Relaxed structures from a DFT study of Ru(0001) under a methylated silica monolayer that faces it with 2 methyl groups and 2 hydroxyl groups per Si8O12 cell

They can include metastable forms and reference structures, such as a clean host or a free molecule. Learned potentials proposed many of the starting structures, and made any amorphous part.

A slab (C6H20O14Ru52Si8), relaxed in r2SCAN+rVV10 with the first 26 atoms held:
100
Lattice="9.4392 2.3356 0 -6.7423 7.0068 0 0 0 30" pbc="T T F"
Ru 0 1.557 7.5
Ru 2.697 1.557 7.5
Ru 5.394 1.557 7.5
Ru -1.348 3.893 7.5
Ru 1.348 3.893 7.5
Ru 4.045 3.893 7.5
Ru 6.742 3.893 7.5
Ru -5.394 6.228 7.5
Ru -2.697 6.228 7.5
Ru 0 6.228 7.5
Ru 2.697 6.228 7.5
Ru 5.394 6.228 7.5
Ru 1.348 8.564 7.5
Ru 0 0 9.626
Ru -1.348 2.336 9.626
Ru 1.348 2.336 9.626
Ru 4.045 2.336 9.626
Ru 6.742 2.336 9.626
Ru -2.697 4.671 9.626
Ru 0 4.671 9.626
Ru 2.697 4.671 9.626
Ru 5.394 4.671 9.626
Ru -4.045 7.007 9.626
Ru -1.348 7.007 9.626
Ru 1.348 7.007 9.626
Ru 4.045 7.007 9.626
Ru 6.737 3.894 11.745
Ru -0.005 6.229 11.748
Ru 0.001 1.558 11.758
Ru 2.698 1.552 11.755
Ru 5.396 1.552 11.764
Ru -1.351 3.897 11.764
Ru 1.348 3.892 11.759
Ru 4.049 3.893 11.762
Ru -5.391 6.227 11.756
Ru -2.699 6.228 11.765
Ru 2.696 6.231 11.756
Ru 5.395 6.227 11.763
Ru 1.347 8.565 11.754
Ru -0.002 0.005 13.808
Ru -1.337 2.31 13.793
Ru 1.342 2.331 13.803
Ru 4.047 2.336 13.819
Ru 6.755 2.336 13.804
Ru 0.024 4.672 13.797
Ru 2.681 4.669 13.8
Ru 5.397 4.656 13.791
Ru -4.065 7.022 13.803
Ru -1.333 7.011 13.802
Ru 1.332 7.016 13.799
Ru 4.029 7.012 13.795
Ru -2.71 4.677 13.863
H 0.054 3.023 16.02
O -2.682 4.486 16.138
H 3.066 6.602 16.179
H 4.917 1.81 16.294
H -1.889 3.915 16.281
H 3.752 3.139 16.473
H 2.494 4.961 16.504
O -0.422 3.175 16.872
C 3.079 5.791 16.921
C 4.162 2.251 16.961
H 3.359 1.52 17.075
H 4.114 5.471 17.059
O -4.426 6.048 17.402
Si -3.019 5.273 17.541
O 0.568 0.932 17.903
O -1.858 6.325 17.887
Si 0.098 2.437 18.232
O 0.7 6.569 18.223
O 5.951 3.938 18.413
Si 2.291 6.409 18.462
Si -5.448 6.636 18.542
Si 4.942 2.672 18.572
O -3.114 4.181 18.73
O 1.327 3.243 18.888
Si -0.726 6.835 18.935
O 2.876 7.857 18.887
O -0.958 8.424 19.17
O -1.143 2.481 19.268
Si 6.685 5.05 19.34
O 3.826 3.065 19.695
O 2.56 5.401 19.72
H 2.975 0.751 20.007
Si 2.406 3.8 19.968
C -4.569 7.026 20.115
H -0.713 4.878 20.414
H -4.15 6.106 20.529
C -0.823 5.956 20.553
H 1.454 0.404 20.843
C 6.147 5.001 21.097
H -1.776 6.143 21.052
H 5.097 5.29 21.178
H -0.022 6.296 21.213
H 6.259 4.001 21.519
H -2.698 3.358 21.698
C 1.906 3.493 21.712
H 0.894 3.848 21.908
H 1.951 2.431 21.956
H 2.583 4.019 22.388

A slab (C6H20O14Ru52Si8), relaxed in r2SCAN+rVV10 with the first 26 atoms held:
100
Lattice="9.4392 2.3356 0 -6.7423 7.0068 0 0 0 30" pbc="T T F"
Ru 0 1.557 7.5
Ru 2.697 1.557 7.5
Ru 5.394 1.557 7.5
Ru -1.348 3.893 7.5
Ru 1.348 3.893 7.5
Ru 4.045 3.893 7.5
Ru 6.742 3.893 7.5
Ru -5.394 6.228 7.5
Ru -2.697 6.228 7.5
Ru 0 6.228 7.5
Ru 2.697 6.228 7.5
Ru 5.394 6.228 7.5
Ru 1.348 8.564 7.5
Ru 0 0 9.626
Ru -1.348 2.336 9.626
Ru 1.348 2.336 9.626
Ru 4.045 2.336 9.626
Ru 6.742 2.336 9.626
Ru -2.697 4.671 9.626
Ru 0 4.671 9.626
Ru 2.697 4.671 9.626
Ru 5.394 4.671 9.626
Ru -4.045 7.007 9.626
Ru -1.348 7.007 9.626
Ru 1.348 7.007 9.626
Ru 4.045 7.007 9.626
Ru -0.002 1.557 11.748
Ru -0.006 6.23 11.745
Ru 5.394 6.225 11.747
Ru 2.699 1.563 11.762
Ru 5.394 1.557 11.764
Ru -1.348 3.89 11.761
Ru 1.347 3.892 11.754
Ru 4.049 3.891 11.757
Ru 6.739 3.891 11.764
Ru -5.395 6.229 11.756
Ru -2.695 6.229 11.77
Ru 2.698 6.23 11.758
Ru 1.347 8.568 11.763
Ru -1.332 2.344 13.798
Ru 4.033 2.348 13.802
Ru 1.336 2.355 13.799
Ru -2.694 4.67 13.806
Ru 0.005 4.673 13.806
Ru 2.697 4.675 13.812
Ru 5.374 4.686 13.8
Ru -6.729 7.007 13.789
Ru -4.051 7.008 13.824
Ru -1.347 6.989 13.798
Ru 1.358 6.984 13.789
Ru 4.044 6.996 13.794
Ru 6.735 2.338 13.862
H 2.313 0.861 15.997
H 2.674 7.076 15.974
O 6.938 2.216 16.147
H 1.002 8.669 16.248
H -2.7 4.602 16.495
H -1.773 3.102 16.556
H -4.644 6.228 16.674
O 2.3 7.376 16.836
H -3.112 7.109 16.926
C -4.198 7.208 16.854
C -2.511 3.704 17.098
H 5.997 5.471 17.15
O 4.757 3.103 17.402
Si 6.15 2.31 17.589
O 2.923 4.976 17.843
O -0.866 7.825 18.14
Si 2.647 6.533 18.189
O 0.25 1.048 18.366
Si 1.875 0.974 18.384
Si 3.589 3.616 18.442
O 2.446 2.48 18.565
O 7.092 3.071 18.645
O -0.666 5.27 18.587
Si -1.856 4.184 18.749
O 3.946 7.128 18.933
Si -0.243 6.716 19.167
O 1.387 6.77 19.176
Si -1.012 1.326 19.353
O -1.239 2.916 19.556
O -2.995 4.846 19.698
O -4.417 7.085 19.683
Si -4.456 5.478 19.976
C 4.312 3.928 20.113
H 5.14 4.638 20.071
H 4.688 2.998 20.548
H 3.548 4.325 20.786
C -0.847 7.049 20.874
H -1.931 7.173 20.877
H 1.925 8.798 20.903
C 8.64 2.878 21.003
H -0.397 7.965 21.264
H 0.124 0.868 21.485
H -0.593 6.233 21.553
H 7.803 3.142 21.654
C -4.878 5.148 21.737
H 4.749 6.434 21.973
H 3.523 7.708 21.975
H -4.244 5.753 22.39

A slab (C6H20O14Ru52Si8), relaxed in r2SCAN+rVV10 with the first 26 atoms held:
100
Lattice="9.4392 2.3356 0 -6.7423 7.0068 0 0 0 30" pbc="T T F"
Ru 0 1.557 7.5
Ru 2.697 1.557 7.5
Ru 5.394 1.557 7.5
Ru -1.348 3.893 7.5
Ru 1.348 3.893 7.5
Ru 4.045 3.893 7.5
Ru 6.742 3.893 7.5
Ru -5.394 6.228 7.5
Ru -2.697 6.228 7.5
Ru 0 6.228 7.5
Ru 2.697 6.228 7.5
Ru 5.394 6.228 7.5
Ru 1.348 8.564 7.5
Ru 0 0 9.626
Ru -1.348 2.336 9.626
Ru 1.348 2.336 9.626
Ru 4.045 2.336 9.626
Ru 6.742 2.336 9.626
Ru -2.697 4.671 9.626
Ru 0 4.671 9.626
Ru 2.697 4.671 9.626
Ru 5.394 4.671 9.626
Ru -4.045 7.007 9.626
Ru -1.348 7.007 9.626
Ru 1.348 7.007 9.626
Ru 4.045 7.007 9.626
Ru -5.39 6.228 11.749
Ru 0.001 1.555 11.756
Ru 2.696 1.553 11.756
Ru 5.395 1.554 11.751
Ru -1.349 3.901 11.758
Ru 1.344 3.896 11.755
Ru 4.046 3.892 11.759
Ru 6.741 3.892 11.75
Ru -2.699 6.228 11.771
Ru -0.003 6.227 11.76
Ru 2.7 6.231 11.758
Ru 5.396 6.231 11.767
Ru 1.348 8.565 11.756
Ru -0.003 0.006 13.807
Ru -1.327 2.316 13.786
Ru 1.35 2.335 13.806
Ru 4.044 2.349 13.798
Ru 6.75 2.35 13.803
Ru 5.379 4.65 13.799
Ru 0.02 4.661 13.798
Ru 2.697 4.661 13.798
Ru -4.069 7.019 13.805
Ru -1.341 7.02 13.804
Ru 1.349 7.013 13.814
Ru 4.035 7.006 13.795
Ru -2.708 4.672 13.863
H 7.795 3.762 16.122
O -2.618 4.482 16.151
H -2.274 8.044 16.183
H -2.112 3.643 16.255
H 2.457 6.053 16.345
H 1.065 7.147 16.436
H 6.112 1.552 16.581
O -1.571 2.031 16.894
C 1.959 6.804 16.97
C -1.505 8.027 16.968
H -1.233 6.984 17.15
H 2.646 7.648 17.067
O -4.16 6.232 17.411
Si -3.423 4.805 17.549
O 0.692 0.994 17.877
O 4.931 6.001 17.866
Si -0.795 1.51 18.233
O 4.547 3.46 18.225
O 0.264 5.04 18.431
Si 4.61 1.862 18.475
Si -4.754 7.272 18.531
Si 1.529 6.049 18.59
O -2.343 4.856 18.754
O 3.116 1.371 18.871
O 7.823 2.648 18.925
Si 4.365 4.904 18.927
O -0.773 2.764 19.249
O 2.793 5.22 19.185
Si -0.901 4.385 19.351
O 5.587 1.544 19.749
O 1.12 7.157 19.714
H 3.524 7.953 19.992
Si 0.453 8.608 19.998
C -5.174 6.411 20.107
H 6.322 4.773 20.404
C 5.256 4.963 20.541
H -4.266 5.982 20.538
H -5.563 7.139 20.824
H 5.138 5.934 21.025
C -0.815 4.885 21.118
H 4.858 4.198 21.212
H -1.054 5.945 21.224
H 0.182 4.719 21.53
C 7.527 2.073 21.744
H -1.53 4.311 21.711
H 7.219 3.1 21.949
H 1.844 8.983 21.985
H 0.229 8.423 22.417

A slab (C6H20O14Ru52Si8), relaxed in r2SCAN+rVV10 with the first 26 atoms held:
100
Lattice="9.4392 2.3356 0 -6.7423 7.0068 0 0 0 30" pbc="T T F"
Ru 0 1.557 7.5
Ru 2.697 1.557 7.5
Ru 5.394 1.557 7.5
Ru -1.348 3.893 7.5
Ru 1.348 3.893 7.5
Ru 4.045 3.893 7.5
Ru 6.742 3.893 7.5
Ru -5.394 6.228 7.5
Ru -2.697 6.228 7.5
Ru 0 6.228 7.5
Ru 2.697 6.228 7.5
Ru 5.394 6.228 7.5
Ru 1.348 8.564 7.5
Ru 0 0 9.626
Ru -1.348 2.336 9.626
Ru 1.348 2.336 9.626
Ru 4.045 2.336 9.626
Ru 6.742 2.336 9.626
Ru -2.697 4.671 9.626
Ru 0 4.671 9.626
Ru 2.697 4.671 9.626
Ru 5.394 4.671 9.626
Ru -4.045 7.007 9.626
Ru -1.348 7.007 9.626
Ru 1.348 7.007 9.626
Ru 4.045 7.007 9.626
Ru 2.696 1.559 11.749
Ru 1.342 3.893 11.748
Ru 5.394 6.226 11.749
Ru 1.345 8.562 11.75
Ru -0.004 1.56 11.769
Ru 5.394 1.558 11.757
Ru -1.349 3.892 11.769
Ru 4.052 3.898 11.757
Ru 6.746 3.897 11.775
Ru -5.395 6.227 11.758
Ru -2.695 6.224 11.751
Ru 0.004 6.224 11.755
Ru 2.695 6.23 11.766
Ru 1.363 2.319 13.783
Ru 4.05 2.321 13.786
Ru 6.739 2.323 13.802
Ru -2.713 4.691 13.806
Ru -0.008 4.698 13.797
Ru 2.696 4.671 13.83
Ru 5.39 4.677 13.795
Ru -4.044 7.009 13.802
Ru -1.352 6.996 13.799
Ru 1.347 7.014 13.803
Ru 4.049 7.025 13.808
Ru 2.708 9.318 13.797
Ru -1.357 2.356 13.874
H 1.326 0.652 15.917
H 2.75 4.976 15.982
O -1.186 2.437 16.225
H 3.491 3.368 16.35
H -0.436 1.806 16.361
H -0.04 8.412 16.409
H 1.722 3.568 16.458
H 4.945 1.385 16.581
C 2.685 4.058 16.61
O 0.929 0.892 16.795
H 5.855 2.878 16.915
C 5.867 1.789 17.011
O -2.997 3.917 17.479
Si -1.603 3.13 17.655
O -5.006 5.614 17.872
O -0.447 4.143 18.146
Si -5.242 7.185 18.146
Si 2.836 4.642 18.35
Si 5.229 6.672 18.49
O 2.888 0.843 18.646
O 4.235 5.404 18.581
O 1.616 5.652 18.704
O -1.756 1.951 18.758
Si -0.677 8.269 18.759
O -0.815 6.655 18.903
Si 0.082 5.326 19.134
O 0.418 0.492 19.305
O 0.772 8.711 19.342
O 2.743 3.392 19.387
O 4.957 1.965 19.728
Si 8.295 3.082 19.67
Si 3.336 1.933 19.779
C -3.592 4.733 20.181
H -2.88 5.561 20.157
H -3.111 3.862 20.633
H -4.429 5.022 20.822
C 0.04 4.812 20.905
H 0.683 3.942 21.054
H -0.963 4.574 21.257
H 1.676 1.439 21.521
C 2.764 1.492 21.471
C 8.127 3.505 21.452
H 0.43 5.624 21.524
H -0.806 2.102 21.705
H 7.069 3.614 21.704
H -3.578 7.53 21.777
H 8.539 2.712 22.079
H 3.106 2.239 22.19

A slab (C6H20O14Ru52Si8), relaxed in r2SCAN+rVV10 with the first 26 atoms held:
100
Lattice="9.4392 2.3356 0 -6.7423 7.0068 0 0 0 30" pbc="T T F"
Ru 0 1.557 7.5
Ru 2.697 1.557 7.5
Ru 5.394 1.557 7.5
Ru -1.348 3.893 7.5
Ru 1.348 3.893 7.5
Ru 4.045 3.893 7.5
Ru 6.742 3.893 7.5
Ru -5.394 6.228 7.5
Ru -2.697 6.228 7.5
Ru 0 6.228 7.5
Ru 2.697 6.228 7.5
Ru 5.394 6.228 7.5
Ru 1.348 8.564 7.5
Ru 0 0 9.626
Ru -1.348 2.336 9.626
Ru 1.348 2.336 9.626
Ru 4.045 2.336 9.626
Ru 6.742 2.336 9.626
Ru -2.697 4.671 9.626
Ru 0 4.671 9.626
Ru 2.697 4.671 9.626
Ru 5.394 4.671 9.626
Ru -4.045 7.007 9.626
Ru -1.348 7.007 9.626
Ru 1.348 7.007 9.626
Ru 4.045 7.007 9.626
Ru 2.694 1.557 11.742
Ru 0.001 6.226 11.75
Ru -0.002 1.558 11.755
Ru 5.393 1.558 11.759
Ru -1.344 3.896 11.755
Ru 1.351 3.895 11.784
Ru 4.042 3.897 11.765
Ru 6.74 3.897 11.753
Ru -5.391 6.223 11.752
Ru -2.699 6.232 11.761
Ru 2.697 6.226 11.769
Ru 5.391 6.227 11.756
Ru 1.351 8.56 11.755
Ru -1.358 2.327 13.795
Ru 1.337 2.331 13.807
Ru 4.061 2.314 13.79
Ru 6.745 2.341 13.807
Ru -2.701 4.669 13.819
Ru -0.01 4.671 13.798
Ru 5.42 4.663 13.795
Ru -4.034 7.001 13.794
Ru -1.345 7.026 13.8
Ru 1.335 7.024 13.808
Ru 4.047 7.031 13.8
Ru 2.678 9.328 13.79
Ru 2.691 4.692 13.874
H 0.689 1.451 16.045
H 5.242 2.753 15.955
O 2.874 4.741 16.212
H -2.974 4.938 16.234
H 3.595 4.083 16.367
H -4.602 7.491 16.411
H -1.451 4.036 16.453
C 1.536 1.338 16.743
H 2.155 2.236 16.7
H -1.485 5.791 16.72
O 4.745 2.89 16.8
C -2.053 4.866 16.839
O 1.717 6.818 17.421
Si 2.297 5.328 17.633
O 6.917 1.92 17.918
Si 5.349 2.204 18.155
O 1.12 4.374 18.179
Si 0.876 1.028 18.429
O -2.139 7.828 18.538
Si 1.442 8.057 18.453
O 2.766 8.976 18.463
Si -2.5 4.554 18.592
O 3.496 5.327 18.718
O 6.14 5.487 18.708
O -0.113 2.211 18.943
O -3.461 5.699 19.233
O 5.024 3.236 19.366
Si 0.25 3.732 19.395
O 2.106 0.999 19.501
O -1.159 4.528 19.529
Si 4.858 4.857 19.47
Si -3.207 7.252 19.635
H 0.259 6.744 20.164
C 1.099 7.442 20.158
H 1.975 6.938 20.572
H 0.848 8.278 20.816
H 2.127 3.298 20.894
C 1.151 3.777 21
C 4.782 5.36 21.238
H 4.661 6.443 21.311
H 1.296 4.797 21.357
C -2.586 7.44 21.357
H -1.703 6.82 21.523
H 4.423 1.472 21.561
H 0.591 3.226 21.758
H 3.949 4.885 21.758
H 5.706 5.09 21.754
H -3.352 7.136 22.072

A slab (C6H20O14Si8), relaxed in r2SCAN+rVV10 with the first 48 atoms held:
48
Lattice="9.4392 2.3356 0 -6.7423 7.0068 0 0 0 30" pbc="T T F"
Si 4.56 3.483 18.449
H 1.805 6.224 15.513
H 0.541 5.024 15.822
H 4.597 3.762 16.02
H 2.225 4.627 16.156
C 1.486 5.428 16.189
H -2.306 5.036 16.357
H 6.117 4.284 16.745
H 4.69 5.332 16.835
C 5.031 4.296 16.868
H -0.893 3.043 17.147
O -0.409 2.202 17.18
O -2.047 4.61 17.177
Si 1.281 6.064 17.9
O 0.109 7.183 17.943
O -4.365 5.345 18.24
O 5.06 1.952 18.441
O 2.669 6.717 18.446
O -6.437 7.008 18.389
Si -2.797 5.113 18.55
Si -0.249 1.498 18.626
O 2.957 3.457 18.644
O 0.819 4.892 18.948
Si 3.615 7.94 18.927
Si -1.017 7.619 19.028
O -2.178 6.482 19.112
O 7.76 3.763 19.403
O 0.768 2.314 19.598
Si 1.67 3.665 19.606
O -2.53 3.944 19.626
O 5.202 4.259 19.741
Si 6.697 4.751 20.145
C -0.303 7.858 20.711
H 0.472 8.626 20.689
C 3.792 7.956 20.764
H -5 6.443 21.08
H 0.137 6.926 21.073
H 4.24 7.021 21.111
C 2.153 4.053 21.34
H 2.827 8.074 21.261
H 2.766 4.955 21.367
H -1.072 8.167 21.423
H 2.735 3.24 21.778
H 1.272 4.214 21.965
C 6.916 4.703 21.969
H -1.52 2.699 22.241
H 6.779 3.69 22.351
H 6.197 5.354 22.469

A slab (C6H20O14Si8), relaxed in r2SCAN+rVV10 with the first 48 atoms held:
48
Lattice="9.4392 2.3356 0 -6.7423 7.0068 0 0 0 30" pbc="T T F"
Si 6.771 3.937 18.264
H 3.202 7.231 15.762
H 7.176 3.691 15.86
H -0.904 5.898 16.153
H 2.836 8.91 16.173
H 1.569 7.675 16.268
H -1.802 2.959 16.441
C 2.63 7.872 16.435
H -0.74 1.588 16.734
C -1.786 1.894 16.68
O 1.361 3.506 17
H 0.936 4.375 16.98
O -0.373 5.893 16.952
O -2.55 6.908 18.097
O 1.909 1.265 18.191
O 5.326 4.665 18.2
Si 3.094 7.52 18.179
Si 1.757 2.861 18.427
Si -1.175 6.109 18.368
O -4.829 5.672 18.509
O 3.026 5.92 18.454
O 6.537 2.355 18.586
Si -4.005 7.03 18.836
O 3.168 3.381 19.029
O -1.517 4.68 19.031
Si 3.984 4.783 19.107
O 2.104 8.252 19.249
O -0.169 6.873 19.367
O -1.82 2.156 19.548
O 0.629 3.177 19.55
Si 0.523 8.33 19.612
Si -0.923 3.453 19.925
C -3.774 7.244 20.654
H 3.472 1.182 20.867
C 4.415 5.181 20.857
H 4.928 6.145 20.901
H -3.175 6.433 21.075
H -4.74 7.252 21.164
H 5.079 4.427 21.285
C 7.055 1.781 21.382
H 3.519 5.242 21.478
H 5.996 1.846 21.642
H 7.519 2.745 21.591
C -1.052 3.823 21.722
H -2.092 3.956 22.022
H -0.506 4.738 21.962
H 0.771 8.036 22.028
H -0.629 3.013 22.32

A slab (C6H20O14Si8), relaxed in r2SCAN+rVV10 with the first 48 atoms held:
48
Lattice="9.4392 2.3356 0 -6.7423 7.0068 0 0 0 30" pbc="T T F"
Si 3.663 1.753 18.491
H -0.136 4.988 15.93
H 3.041 1.565 16.135
H 5.093 5.788 16.105
H 1.393 5.832 16.207
H 4.624 2.34 16.325
H -0.134 6.687 16.438
H 3.137 3.257 16.642
C 0.365 5.724 16.561
C 3.613 2.279 16.732
H 6.579 3.91 16.724
O 7.064 3.071 16.794
O 5.493 5.443 16.906
O 1.912 8.417 18.039
Si 7.953 2.863 18.126
O -0.335 1.652 18.236
Si 0.325 5.191 18.321
Si 5.038 6.135 18.324
O 3.433 6.289 18.338
O 1.123 3.792 18.518
O -3.777 5.27 18.523
O -2.228 7.381 18.647
O -1.197 4.963 18.849
O 2.171 1.474 19.097
Si 2.313 7.231 19.074
Si 0.794 2.342 19.171
Si -2.461 5.896 19.257
O 1.009 6.296 19.31
O 4.361 2.878 19.434
O 7.035 2.927 19.473
O 5.618 5.175 19.481
Si 5.67 3.628 20.011
H -5.71 6.282 20.507
C 2.927 7.896 20.677
C 0.21 2.496 20.913
H -0.703 3.094 20.939
C -2.666 5.932 21.088
H 2.118 8.397 21.213
H 3.315 7.098 21.315
H -0.008 1.522 21.355
H -3.45 6.63 21.386
H 0.962 2.992 21.531
H -2.926 4.942 21.469
H -1.733 6.245 21.563
C 5.675 3.619 21.849
H 5.73 2.597 22.227
H 4.766 4.076 22.245
H 6.533 4.17 22.241

A slab (C6H20O14Si8), relaxed in r2SCAN+rVV10 with the first 48 atoms held:
48
Lattice="9.4392 2.3356 0 -6.7423 7.0068 0 0 0 30" pbc="T T F"
Si 5.331 2.631 18.475
H 0.034 2.553 15.937
H 1.789 6.87 15.919
H 5.519 2.344 16.048
H 1.981 5.122 16.08
H 3.399 6.184 16.171
C 2.345 6.087 16.439
H 4.145 3.369 16.47
H -1.907 3.953 16.495
O -2.748 4.437 16.531
H 4.034 1.609 16.668
O -0.293 2.973 16.735
C 4.698 2.471 16.756
O -4.543 5.876 17.737
Si -3.088 5.193 17.914
O 0.328 0.721 17.96
Si 0.204 2.317 18.156
Si 2.115 6.212 18.259
O -2.02 6.359 18.256
O 1.648 2.881 18.579
O 6.287 3.938 18.574
O 0.559 5.969 18.673
Si -5.726 6.446 18.7
O 2.564 7.655 18.845
O -0.518 8.366 18.946
O 3.008 5.083 19.024
O -3.114 4.173 19.186
Si -0.754 6.778 19.182
O -0.888 2.746 19.263
O 4.098 2.761 19.547
Si -2.501 2.713 19.552
Si 2.702 3.593 19.594
H -4.231 7.597 20.273
C -5.065 6.897 20.362
H -4.7 6.002 20.871
H 0.906 0.347 20.987
C -1.063 6.413 20.962
H -1.245 5.347 21.114
C 2.044 3.644 21.312
H 1.07 4.139 21.32
C 6.632 4.686 21.328
H -1.934 6.961 21.327
H 5.562 4.726 21.541
H 6.988 3.687 21.586
H -0.202 6.702 21.569
H 1.92 2.643 21.726
H -2.306 3.071 21.977
H 2.714 4.203 21.968
